Relaxed structures from a DFT study of interstitial H in CdTe (F-43m)

They can include metastable forms and reference structures, such as a clean host or a free molecule. Learned potentials proposed many of the starting structures, and made any amorphous part.

The perfect supercell (128 Cd and 128 Te atoms), relaxed in DD-r2SCAN (13.3% exact exchange):
256
Lattice="-13.0834 13.0834 13.0834 13.0834 -13.0834 13.0834 13.0834 13.0834 -13.0834" pbc="T T T"
Cd 13.083 9.813 -9.812
Cd 9.812 13.084 -9.812
Te 8.177 8.177 -8.177
Te 14.718 8.177 -8.177
Te 11.448 11.448 -8.177
Te 8.177 14.719 -8.177
Cd 6.541 6.542 -6.542
Cd 13.083 6.542 -6.541
Cd 9.812 9.813 -6.542
Cd 6.541 13.084 -6.541
Te 8.177 4.906 -4.906
Te 14.718 4.906 -4.906
Te 4.906 8.177 -4.906
Te 11.447 8.177 -4.906
Te 8.177 11.448 -4.906
Te 4.906 14.719 -4.906
Cd 6.541 3.271 -3.271
Cd 13.083 3.27 -3.271
Cd 19.624 3.271 -3.271
Cd 3.271 6.542 -3.271
Cd 9.812 6.541 -3.271
Cd 16.353 6.541 -3.271
Cd 6.541 9.813 -3.271
Cd 13.083 9.813 -3.271
Cd 3.271 13.084 -3.271
Cd 9.812 13.084 -3.271
Cd 6.541 16.355 -3.271
Cd 3.27 19.625 -3.27
Te 1.635 1.635 -1.635
Te 8.177 1.635 -1.635
Te 14.718 1.635 -1.635
Te 21.26 1.635 -1.635
Te 4.906 4.906 -1.636
Te 11.447 4.906 -1.635
Te 17.989 4.906 -1.636
Te 1.635 8.177 -1.636
Te 8.177 8.177 -1.635
Te 14.718 8.177 -1.635
Te 4.906 11.448 -1.635
Te 11.447 11.448 -1.635
Te 1.635 14.719 -1.635
Te 8.177 14.719 -1.635
Te 4.906 17.99 -1.635
Te 1.635 21.261 -1.635
Cd 0 0 0
Cd 6.541 0 0
Cd 13.083 0 0.001
Cd 19.625 0 0
Cd 3.27 3.271 0
Cd 9.812 3.271 0
Cd 16.353 3.27 0
Cd 0 6.542 0
Cd 6.541 6.541 0
Cd 13.083 6.541 0
Cd 3.271 9.812 0
Cd 9.812 9.813 0
Cd 0 13.083 0
Cd 6.541 13.083 0
Cd 3.27 16.354 0
Cd 0 19.625 0
Te 1.635 -1.635 1.636
Te 8.176 -1.635 1.636
Te 14.718 -1.635 1.636
Te 21.26 -1.635 1.636
Te -1.636 1.636 1.636
Te 4.906 1.636 1.636
Te 11.447 1.635 1.636
Te 17.989 1.635 1.636
Te 1.635 4.906 1.635
Te 8.177 4.906 1.636
Te 14.718 4.906 1.635
Te -1.636 8.177 1.635
Te 4.906 8.177 1.635
Te 11.447 8.177 1.635
Te 1.635 11.448 1.635
Te 8.177 11.448 1.635
Te -1.636 14.718 1.636
Te 4.906 14.719 1.636
Te 1.635 17.989 1.636
Te -1.636 21.261 1.636
Cd 6.541 -3.271 3.271
Cd 13.082 -3.271 3.272
Cd 19.625 -3.27 3.271
Cd 3.27 0 3.271
Cd 9.811 0 3.271
Cd 16.354 0 3.271
Cd 0 3.271 3.271
Cd 6.541 3.271 3.271
Cd 13.083 3.271 3.271
Cd 19.625 3.271 3.271
Cd -3.271 6.542 3.271
Cd 3.27 6.542 3.271
Cd 9.812 6.542 3.271
Cd 16.354 6.541 3.271
Cd 0 9.812 3.271
Cd 6.541 9.812 3.271
Cd 13.083 9.812 3.271
Cd -3.272 13.083 3.271
Cd 3.271 13.083 3.271
Cd 9.812 13.083 3.271
Cd -0.001 16.354 3.271
Cd 6.541 16.354 3.271
Cd -3.271 19.625 3.271
Cd 3.27 19.625 3.271
Te 8.176 -4.906 4.907
Te 14.718 -4.906 4.907
Te 4.905 -1.635 4.907
Te 11.447 -1.635 4.907
Te 17.989 -1.635 4.907
Te 1.635 1.636 4.907
Te 8.176 1.636 4.907
Te 14.718 1.635 4.907
Te -1.636 4.907 4.906
Te 4.906 4.907 4.907
Te 11.447 4.906 4.907
Te 17.989 4.906 4.906
Te -4.907 8.177 4.906
Te 1.635 8.177 4.906
Te 8.177 8.177 4.906
Te 14.718 8.177 4.906
Te -1.636 11.447 4.906
Te 4.906 11.448 4.906
Te 11.447 11.448 4.906
Te -4.907 14.719 4.906
Te 1.635 14.718 4.906
Te 8.177 14.718 4.906
Te -1.636 17.989 4.906
Te 4.906 17.989 4.907
Cd 6.541 -6.542 6.542
Cd 13.083 -6.542 6.542
Cd 3.27 -3.271 6.542
Cd 9.812 -3.271 6.542
Cd 16.354 -3.271 6.542
Cd -0.001 0.001 6.542
Cd 6.541 0 6.542
Cd 13.083 0 6.542
Cd -3.271 3.271 6.542
Cd 3.27 3.271 6.542
Cd 9.812 3.271 6.542
Cd 16.354 3.271 6.542
Cd -6.542 6.542 6.542
Cd -0.001 6.542 6.542
Cd 6.541 6.542 6.542
Cd 13.083 6.542 6.542
Cd -3.271 9.812 6.542
Cd 3.27 9.812 6.542
Cd 9.812 9.812 6.542
Cd -6.542 13.083 6.542
Cd -0.001 13.083 6.542
Cd 6.541 13.083 6.542
Cd -3.271 16.354 6.542
Cd 3.27 16.354 6.542
Te 8.177 -8.177 8.177
Te 14.718 -8.177 8.177
Te 4.905 -4.906 8.177
Te 11.447 -4.906 8.177
Te 1.635 -1.635 8.177
Te 8.176 -1.635 8.178
Te 14.718 -1.635 8.177
Te -1.636 1.636 8.177
Te 4.905 1.636 8.178
Te 11.447 1.636 8.178
Te -4.907 4.907 8.177
Te 1.635 4.907 8.178
Te 8.176 4.906 8.178
Te 14.718 4.906 8.178
Te -8.178 8.177 8.177
Te -1.636 8.177 8.177
Te 4.906 8.177 8.178
Te 11.447 8.177 8.178
Te -4.907 11.448 8.177
Te 1.635 11.448 8.177
Te 8.177 11.448 8.177
Te -8.178 14.719 8.177
Te -1.636 14.718 8.177
Te 4.906 14.718 8.177
Cd 13.083 -9.813 9.812
Cd 9.812 -6.542 9.812
Cd 6.541 -3.271 9.813
Cd 13.083 -3.271 9.813
Cd 3.27 0 9.813
Cd 9.812 0 9.813
Cd -0.001 3.271 9.813
Cd 6.541 3.271 9.813
Cd 13.083 3.271 9.813
Cd -3.272 6.542 9.813
Cd 3.27 6.542 9.813
Cd 9.812 6.542 9.813
Cd -6.542 9.813 9.813
Cd -0.001 9.813 9.813
Cd 6.541 9.813 9.813
Cd 13.083 9.812 9.813
Cd -9.813 13.083 9.812
Cd -3.272 13.083 9.813
Cd 3.27 13.083 9.813
Cd 9.812 13.083 9.813
Te 11.447 -8.177 11.448
Te 8.176 -4.906 11.448
Te 4.905 -1.635 11.448
Te 11.447 -1.635 11.448
Te 1.635 1.636 11.448
Te 8.176 1.636 11.449
Te -1.636 4.907 11.448
Te 4.906 4.907 11.449
Te 11.447 4.906 11.449
Te -4.907 8.177 11.448
Te 1.635 8.178 11.449
Te 8.177 8.177 11.449
Te -8.178 11.448 11.448
Te -1.636 11.448 11.448
Te 4.906 11.448 11.448
Te 11.448 11.448 11.448
Cd 9.812 -9.813 13.083
Cd 6.541 -6.542 13.083
Cd 3.27 -3.271 13.083
Cd 9.812 -3.271 13.083
Cd -0.001 0 13.084
Cd 6.541 0 13.084
Cd -3.271 3.271 13.084
Cd 3.27 3.271 13.084
Cd 9.812 3.271 13.084
Cd -6.542 6.542 13.084
Cd -0.001 6.542 13.084
Cd 6.541 6.542 13.084
Cd -9.813 9.813 13.084
Cd -3.272 9.813 13.084
Cd 3.27 9.813 13.084
Cd 9.812 9.813 13.084
Te 8.177 -8.177 14.719
Te 4.905 -4.907 14.719
Te 1.635 -1.636 14.719
Te 8.176 -1.636 14.719
Te -1.636 1.636 14.719
Te 4.906 1.636 14.719
Te -4.907 4.906 14.72
Te 1.635 4.907 14.719
Te 8.177 4.906 14.719
Te -8.178 8.177 14.719
Te -1.636 8.177 14.72
Te 4.906 8.178 14.72
Cd 6.541 -3.271 16.354
Cd 3.27 0 16.354
Cd -0.001 3.271 16.354
Cd 6.541 3.271 16.355
Cd -3.272 6.542 16.355
Cd 3.27 6.542 16.355
Te 4.906 -1.636 17.99
Te 1.635 1.635 17.99
Te -1.636 4.906 17.99
Te 4.906 4.906 17.99
Cd 3.27 -3.271 19.625
Cd 0 0 19.625
Cd -3.271 3.271 19.625
Cd 3.27 3.271 19.625
Te 1.635 -1.636 21.26
Te -1.636 1.635 21.261

A periodic cell (128 Cd, 1 H and 128 Te atoms, charge +1), relaxed in DD-r2SCAN (13.3% exact exchange):
257
Lattice="-13.0834 13.0834 13.0834 13.0834 -13.0834 13.0834 13.0834 13.0834 -13.0834" pbc="T T T"
Cd 13.078 9.807 -9.803
Cd 9.811 13.082 -9.806
Te 8.177 8.179 -8.179
Te 14.719 8.175 -8.175
Te 11.447 11.448 -8.176
Te 8.176 14.719 -8.177
Cd 6.545 6.548 -6.542
Cd 13.081 6.542 -6.541
Cd 9.812 9.813 -6.541
Cd 6.541 13.083 -6.543
Te 8.181 4.911 -4.911
Te 14.715 4.907 -4.907
Te 4.909 8.181 -4.909
Te 11.448 8.178 -4.908
Te 8.176 11.448 -4.909
Te 4.907 14.717 -4.905
Cd 6.559 3.288 -3.264
Cd 13.083 3.271 -3.271
Cd 19.612 3.27 -3.265
Cd 9.816 6.544 -3.273
Cd 16.352 6.539 -3.274
Cd 3.284 6.564 -3.257
Cd 6.544 9.816 -3.272
Cd 13.084 9.812 -3.276
Cd 9.81 13.083 -3.277
Cd 6.546 16.346 -3.271
Cd 3.275 19.59 -3.266
Te 1.622 1.649 -1.619
Te 8.178 1.636 -1.634
Te 14.716 1.635 -1.636
Te 21.257 1.639 -1.632
Te 4.906 4.907 -1.635
Te 11.446 4.906 -1.637
Te 17.985 4.909 -1.632
Te 1.631 8.181 -1.632
Te 8.174 8.173 -1.64
Te 14.715 8.174 -1.639
Te 4.898 11.445 -1.643
Te 11.445 11.446 -1.641
Te 1.636 14.717 -1.633
Te 8.181 14.715 -1.634
Te 4.915 17.978 -1.626
Te 1.657 21.221 -1.595
Cd 0.002 -0.003 0.029
Cd 6.574 0.009 0.033
Cd 13.083 0.001 0
Cd 19.618 0 0.004
Cd 3.277 3.288 0.018
Cd 9.815 3.273 0.002
Cd 16.352 3.267 -0.002
Cd -0.001 6.548 0.004
Cd 6.543 6.544 0.002
Cd 13.082 6.538 -0.006
Cd 3.269 9.816 0.003
Cd 9.813 9.807 -0.013
Cd -0.002 13.083 0
Cd 6.524 13.088 -0.017
Cd 3.27 16.346 0.005
Cd -0.009 19.592 0.033
Te 1.637 -1.637 1.647
Te 14.718 -1.633 1.635
Te 21.255 -1.631 1.64
Te -1.637 1.637 1.641
Te 4.907 1.636 1.637
Te 11.447 1.635 1.635
Te 17.987 1.637 1.636
Te 1.63 4.911 1.64
Te 8.176 4.906 1.635
Te 14.713 4.902 1.631
Te -1.638 8.179 1.636
Te 4.901 8.174 1.633
Te 11.443 8.174 1.633
Te 1.632 11.449 1.635
Te 8.15 11.431 1.61
Te -1.636 14.719 1.635
Te 4.907 14.715 1.64
Te -1.637 21.259 1.637
Te 8.192 -1.642 1.651
Te 1.641 17.974 1.651
Cd 13.113 9.803 3.222
Cd 9.758 13.081 3.217
Cd 6.546 -3.271 3.279
Cd 13.084 -3.265 3.269
Cd 19.622 -3.269 3.275
Cd 3.276 0.004 3.281
Cd 9.822 0.004 3.281
Cd 16.353 -0.001 3.271
Cd 0.001 3.272 3.277
Cd 6.543 3.273 3.274
Cd 13.084 3.265 3.27
Cd 19.626 3.267 3.269
Cd -3.268 6.54 3.269
Cd 3.269 6.544 3.275
Cd 9.812 6.535 3.271
Cd 16.36 6.524 3.254
Cd 0 9.813 3.271
Cd 6.528 9.807 3.272
Cd -3.265 13.082 3.27
Cd 3.264 13.083 3.269
Cd -0.004 16.344 3.281
Cd 6.538 16.356 3.269
Cd -3.274 19.623 3.275
Cd 3.27 19.621 3.279
Te 8.181 -4.908 4.911
Te 14.72 -4.901 4.904
Te 4.908 -1.636 4.908
Te 11.452 -1.636 4.911
Te 17.988 -1.633 4.907
Te 1.635 1.636 4.908
Te 8.176 1.635 4.906
Te 14.718 1.635 4.906
Te -1.636 4.907 4.906
Te 4.904 4.905 4.905
Te 11.446 4.901 4.905
Te 17.99 4.905 4.906
Te -4.905 8.176 4.905
Te 1.633 8.178 4.907
Te 8.173 8.174 4.902
Te 14.705 8.161 4.892
Te -1.635 11.448 4.906
Te 4.9 11.446 4.904
Te 11.398 11.402 4.857
Te -4.902 14.72 4.905
Te 1.635 14.714 4.911
Te 8.181 14.718 4.907
Te -1.636 17.99 4.906
Te 4.907 17.986 4.91
Cd 6.524 -6.525 6.537
Cd 13.07 -6.518 6.529
Cd 3.267 -3.267 6.541
Cd 9.81 -3.264 6.543
Cd 16.354 -3.266 6.543
Cd 0.001 -0.002 6.541
Cd 6.541 0.001 6.543
Cd 13.084 0.001 6.544
Cd -3.261 3.261 6.538
Cd 3.27 3.271 6.543
Cd 9.811 3.265 6.543
Cd 16.359 3.261 6.537
Cd -6.509 6.509 6.533
Cd 0 6.542 6.54
Cd 6.535 6.538 6.541
Cd 13.086 6.513 6.545
Cd -3.262 9.807 6.537
Cd 3.265 9.812 6.543
Cd -6.513 13.08 6.545
Cd -0.001 13.082 6.544
Cd 6.518 13.096 6.529
Cd -3.265 16.355 6.543
Cd 3.264 16.356 6.543
Cd 9.762 9.803 6.573
Te 8.15 -8.151 8.194
Te 14.718 -8.143 8.177
Te 4.898 -4.899 8.181
Te 11.445 -4.9 8.18
Te 1.634 -1.635 8.177
Te 8.176 -1.632 8.177
Te 14.718 -1.635 8.177
Te -1.632 1.631 8.178
Te 4.904 1.635 8.176
Te 11.447 1.634 8.178
Te -4.891 4.891 8.184
Te 1.634 4.907 8.175
Te 8.172 4.902 8.172
Te 14.72 4.895 8.179
Te -8.138 8.137 8.2
Te -1.634 8.175 8.178
Te 4.901 8.173 8.174
Te 11.433 8.161 8.164
Te -4.895 11.446 8.179
Te 1.634 11.449 8.177
Te 8.142 11.449 8.177
Te -8.161 14.733 8.164
Te -1.635 14.719 8.178
Te 4.9 14.721 8.18
Cd 13.113 -9.763 9.822
Cd 9.813 -6.529 9.818
Cd 6.544 -3.269 9.809
Cd 13.084 -3.266 9.813
Cd 3.271 -0.001 9.808
Cd 9.812 -0.001 9.813
Cd 16.35 0.001 9.809
Cd 0 3.273 9.807
Cd 6.539 3.267 9.811
Cd 13.078 3.261 9.819
Cd -3.263 6.537 9.813
Cd 3.267 6.539 9.811
Cd 9.795 6.524 9.819
Cd -6.508 9.807 9.818
Cd -0.001 9.816 9.809
Cd 6.518 9.799 9.826
Cd -3.262 13.088 9.819
Cd 3.265 13.082 9.813
Cd 9.763 13.053 9.822
Cd 12.972 9.68 9.945
Cd -9.681 13.194 9.945
Te 4.909 -1.632 11.444
Te 11.448 -1.634 11.447
Te 1.637 1.638 11.442
Te 8.177 1.637 11.446
Te -1.632 4.902 11.449
Te 4.909 4.908 11.444
Te 11.447 4.905 11.449
Te 1.638 8.185 11.441
Te 8.176 8.177 11.448
Te 11.443 -8.174 11.452
Te 8.174 -4.902 11.452
Te -4.895 8.168 11.457
Te -8.138 11.426 11.488
Te -1.634 11.447 11.45
Te 4.901 11.451 11.452
Te 11.433 11.461 11.465
Cd 9.812 -9.812 13.09
Cd 6.543 -6.544 13.081
Cd 3.284 -3.284 13.061
Cd 9.816 -3.269 13.081
Cd -0.014 0.013 13.06
Cd 6.545 0.001 13.078
Cd -3.273 3.273 13.08
Cd 3.276 3.27 13.071
Cd 9.81 3.268 13.085
Cd -6.538 6.537 13.088
Cd 6.539 6.54 13.086
Cd -0.005 6.559 13.067
Cd -9.808 9.807 13.118
Cd -3.263 9.812 13.088
Cd 3.267 9.814 13.086
Cd 9.795 9.806 13.102
Te 8.176 -8.177 14.719
Te 4.906 -4.906 14.718
Te 1.634 -1.635 14.685
Te 8.181 -1.631 14.715
Te -1.635 1.635 14.723
Te 4.909 1.639 14.716
Te -4.903 4.903 14.723
Te 1.652 4.932 14.693
Te 8.177 4.906 14.719
Te -8.169 8.168 14.731
Te -1.632 8.176 14.723
Te 4.909 8.182 14.717
Cd 6.559 -3.278 16.337
Cd 3.279 -0.031 16.305
Cd 0.002 3.325 16.3
Cd 6.548 3.271 16.354
Cd -3.273 6.545 16.353
Cd 3.276 6.554 16.355
Te 1.68 1.684 17.941
Te 4.922 -1.623 17.976
Te -1.635 4.902 17.991
Te 4.909 4.909 17.986
Cd -0.439 0.438 19.187
Cd 3.402 -3.403 19.514
Cd -3.325 3.325 19.628
Cd 3.28 3.32 19.656
H 0.926 -0.927 20.552
Te -1.685 1.684 21.306
Te 1.887 -1.887 21.512

A periodic cell (128 Cd, 1 H and 128 Te atoms, charge -1), relaxed in DD-r2SCAN (13.3% exact exchange):
257
Lattice="-13.0834 13.0834 13.0834 13.0834 -13.0834 13.0834 13.0834 13.0834 -13.0834" pbc="T T T"
Te 11.449 11.433 -8.178
Te 8.163 14.721 -8.159
Te 14.736 8.146 -8.13
Cd 6.541 6.541 -6.54
Cd 13.089 6.522 -6.521
Cd 9.815 9.811 -6.544
Cd 6.533 13.083 -6.532
Cd 13.065 13.055 -6.504
Te 11.447 8.172 -4.903
Te 8.175 11.445 -4.905
Te 14.733 11.427 -4.907
Te 4.897 14.717 -4.899
Te 11.43 14.721 -4.892
Te 8.173 17.988 -4.903
Te 4.906 21.255 -4.908
Cd 6.536 3.281 -3.265
Cd 13.084 3.262 -3.261
Cd 9.811 6.541 -3.27
Cd 16.361 6.563 -3.296
Cd 6.541 9.811 -3.271
Cd 13.092 9.808 -3.276
Cd 3.264 13.078 -3.266
Cd 9.802 13.083 -3.262
Cd 6.538 16.353 -3.268
Te 17.987 4.918 -1.651
Te 14.722 1.629 -1.629
Te 4.918 4.938 -1.647
Te 11.448 4.905 -1.634
Te 8.185 8.186 -1.635
Te 14.721 8.173 -1.635
Te 4.903 11.443 -1.632
Te 11.455 11.45 -1.639
Te 1.633 14.716 -1.631
Te 8.169 14.717 -1.626
Te 4.906 17.989 -1.635
Cd 13.077 0.004 0.008
Cd 19.642 0.006 0.004
Cd 3.289 3.25 -0.018
Cd 9.806 3.272 0.002
Cd 16.361 3.279 -0.008
Cd 22.856 3.284 -0.021
Cd 0.012 6.524 0.013
Cd 13.085 6.539 0
Cd 6.548 6.55 0
Cd 3.269 9.802 0.002
Cd 9.822 9.82 -0.001
Cd 6.537 13.078 0.007
Cd 3.27 16.357 0.001
Cd 0.001 19.632 0.002
Cd 3.312 22.783 -0.041
Cd 0.455 0.406 0.456
Te 14.718 -1.632 1.636
H 1.634 1.428 1.635
Te 11.444 1.642 1.642
Te 17.993 1.641 1.63
Te 5.02 1.685 1.581
Te 1.635 4.883 1.636
Te 8.196 4.929 1.639
Te 14.719 4.902 1.636
Te 4.907 8.176 1.643
Te 11.458 8.185 1.635
Te 17.979 8.185 1.637
Te 1.635 11.444 1.636
Te 8.179 11.445 1.639
Te -1.632 14.716 1.634
Te 4.902 14.716 1.638
Te 1.635 17.99 1.636
Te 8.19 17.971 1.642
Te 1.635 24.259 1.636
Te 24.417 1.685 1.69
Cd 2.813 0.408 2.814
Cd 13.076 -3.264 3.269
Cd 6.445 -3.182 3.339
Cd 9.794 0.006 3.268
Cd 16.359 0.004 3.264
Cd 22.859 -0.028 3.289
Cd -0.019 3.25 3.29
Cd 6.581 3.284 3.293
Cd 13.076 3.279 3.28
Cd 19.631 3.272 3.27
Cd 3.258 6.524 3.259
Cd 16.352 6.539 3.272
Cd 9.826 6.555 3.278
Cd 0.001 9.802 3.27
Cd 6.543 9.809 3.278
Cd 13.086 9.82 3.278
Cd -3.267 13.078 3.265
Cd 3.274 13.075 3.275
Cd 9.816 13.078 3.277
Cd 0.001 16.357 3.27
Cd 6.538 16.351 3.277
Cd 3.269 19.632 3.27
Cd -0.041 22.783 3.312
Te 4.742 -1.463 4.742
Te 8.143 -4.874 4.891
Te 14.719 -4.898 4.896
Te 11.439 -1.635 4.904
Te 17.994 -1.633 4.899
Te 8.177 1.626 4.93
Te 14.715 1.629 4.901
Te -1.648 4.938 4.918
Te 4.908 4.908 4.909
Te 11.45 4.917 4.923
Te 17.989 4.904 4.906
Te 1.642 8.176 4.908
Te 8.184 8.183 4.917
Te 14.716 8.173 4.907
Te -1.633 11.444 4.904
Te 11.451 11.449 4.916
Te 4.917 11.451 4.918
Te -4.9 14.717 4.898
Te 1.637 14.716 4.903
Te 8.176 14.714 4.906
Te -1.636 17.989 4.907
Te 4.908 17.988 4.909
Te -4.909 21.255 4.907
Te 1.58 1.685 5.021
Cd 3.338 -3.182 6.446
Cd 6.539 -6.525 6.54
Cd 13.076 -6.528 6.528
Cd 9.791 -3.269 6.537
Cd 16.355 -3.264 6.533
Cd 6.456 -0.071 6.456
Cd 13.077 -0.006 6.538
Cd -3.266 3.28 6.536
Cd 9.81 3.269 6.547
Cd 16.353 3.262 6.532
Cd -6.541 6.541 6.542
Cd -0.001 6.55 6.549
Cd 6.541 6.54 6.542
Cd -3.271 9.811 6.542
Cd 3.277 9.809 6.544
Cd 16.345 9.808 6.548
Cd -6.532 13.083 6.534
Cd 0.006 13.078 6.538
Cd -3.269 16.354 6.539
Cd 3.276 16.351 6.538
Cd 9.807 16.352 6.544
Cd 3.292 3.284 6.581
Cd 13.075 6.563 6.567
Cd 9.817 9.814 6.563
Cd 6.563 13.077 6.564
Te 4.891 -4.875 8.143
Te 8.147 -1.622 8.148
Te 8.171 -8.169 8.172
Te 14.715 -8.155 8.159
Te 11.438 -4.9 8.17
Te 17.989 -4.897 8.169
Te 14.716 -1.638 8.176
Te 4.929 1.626 8.178
Te 11.448 1.63 8.178
Te 1.638 4.928 8.196
Te 8.182 4.914 8.183
Te 14.711 4.888 8.164
Te -1.635 8.186 8.186
Te 4.916 8.183 8.185
Te 11.463 8.209 8.212
Te -4.905 11.445 8.176
Te 1.638 11.445 8.18
Te 14.704 11.427 8.179
Te 8.206 11.461 8.207
Te -8.16 14.721 8.164
Te -1.627 14.717 8.171
Te 4.905 14.714 8.177
Te 11.424 14.709 8.177
Te -4.903 17.989 8.175
Te 1.642 17.971 8.191
Cd 9.813 -6.543 9.814
Cd 16.354 -6.533 9.806
Cd 6.537 -3.269 9.792
Cd 13.076 -3.274 9.811
Cd 3.267 0.006 9.795
Cd 9.79 -0.007 9.791
Cd 0.001 3.272 9.806
Cd 6.547 3.269 9.811
Cd 13.078 3.267 9.817
Cd -3.271 6.541 9.812
Cd 16.347 6.522 9.793
Cd 3.277 6.555 9.827
Cd 9.815 6.559 9.815
Cd -6.545 9.811 9.816
Cd -0.002 9.819 9.822
Cd 6.562 9.814 9.818
Cd -3.263 13.083 9.803
Cd 3.277 13.078 9.817
Cd 6.544 16.352 9.808
Cd 13.016 9.901 9.909
Cd 9.898 13.012 9.899
Te 11.446 -8.176 11.447
Te 8.169 -4.9 11.438
Te 14.711 -4.908 11.447
Te 4.903 -1.635 11.439
Te 11.436 -1.632 11.437
Te 1.641 1.641 11.445
Te 8.178 1.63 11.449
Te -1.635 4.904 11.449
Te 11.445 4.905 11.446
Te 14.701 8.146 11.402
Te -4.904 8.172 11.448
Te -8.179 11.433 11.45
Te -4.893 14.721 11.431
Te 8.176 14.709 11.425
Te 4.922 4.917 11.451
Te 1.634 8.185 11.459
Te 8.211 8.209 11.464
Te 4.915 11.449 11.452
Te -1.64 11.45 11.456
Te 11.612 11.62 11.613
Cd 9.908 9.901 13.017
Cd 6.528 -6.528 13.077
Cd 3.268 -3.263 13.077
Cd 9.81 -3.274 13.077
Cd 0.007 0.004 13.078
Cd 6.537 -0.006 13.078
Cd 13.079 -0.008 13.08
Cd -3.261 3.261 13.085
Cd 3.279 3.279 13.077
Cd 9.816 3.267 13.078
Cd -6.522 6.522 13.09
Cd -0.001 6.539 13.086
Cd 6.567 6.563 13.076
Cd -3.277 9.808 13.093
Cd 3.277 9.82 13.086
Cd -6.505 13.055 13.066
Te 8.158 -8.155 14.716
Te 11.446 -4.908 14.712
Te 1.635 -1.632 14.719
Te 8.175 -1.638 14.716
Te -1.63 1.629 14.723
Te 4.9 1.629 14.715
Te 1.635 4.902 14.719
Te 8.163 4.888 14.712
Te -8.131 8.146 14.736
Te 11.401 8.146 14.702
Te -1.636 8.173 14.722
Te 4.906 8.173 14.717
Te -4.908 11.427 14.734
Te 8.178 11.427 14.705
Cd 9.792 6.522 16.348
Cd 6.547 9.808 16.346
Cd 9.805 -6.533 16.355
Cd 6.532 -3.264 16.356
Cd 3.263 0.004 16.36
Cd -0.009 3.279 16.361
Cd 6.532 3.262 16.354
Cd 3.271 6.539 16.352
Cd -3.297 6.563 16.362
Te 8.168 -4.897 17.99
Te 4.898 -1.633 17.995
Te 1.629 1.642 17.994
Te -1.652 4.918 17.987
Te 4.905 4.905 17.99
Cd 0.003 0.006 19.643
Cd 3.269 3.272 19.632
Cd 3.288 -0.028 22.86
Cd -0.022 3.284 22.857
Te 1.689 1.685 24.417
